Relaxed crystal structures

ZrTi3C2 (P-3m1), relaxed in r2SCAN:
{"group": "P-3m1", "cell": {"a": 6.247, "c": 5.102}, "sites": [["Zr", "2d", "1/3", "2/3", 0.2688], ["Ti", "6i", 0.1678, 0.8322, 0.7793], ["C", "1a", 0, 0, 0], ["C", "3e", 0.5, 0, 0]]}

ZrTi3C2 (R-3m), relaxed in r2SCAN:
{"group": "R-3m", "cell": {"a": 6.278, "c": 15.173}, "sites": [["Zr", "6c", 0, 0, 0.2553], ["Ti", "18h", 0.153, 0.847, 0.0886], ["C", "3a", 0, 0, 0], ["C", "9d", 0.5, 0, 0.5]]}

ZrTi3C2 (P-3m1), relaxed in revTPSS:
{"group": "P-3m1", "cell": {"a": 6.212, "c": 5.065}, "sites": [["Zr", "2d", "1/3", "2/3", 0.2709], ["Ti", "6i", 0.1673, 0.8327, 0.7752], ["C", "1a", 0, 0, 0], ["C", "3e", 0.5, 0, 0]]}

Zr2TiC2 (C2/m), relaxed in r2SCAN:
{"group": "C2/m", "cell": {"a": 5.565, "b": 9.871, "c": 5.525, "beta": 106.3}, "sites": [["Ti", "4i", 0.7863, 0, 0.2741], ["Zr", "8j", 0.2607, 0.1596, 0.2581], ["C", "2a", 0, 0, 0], ["C", "2d", 0, 0.5, 0.5], ["C", "4h", 0, 0.161, 0.5]]}
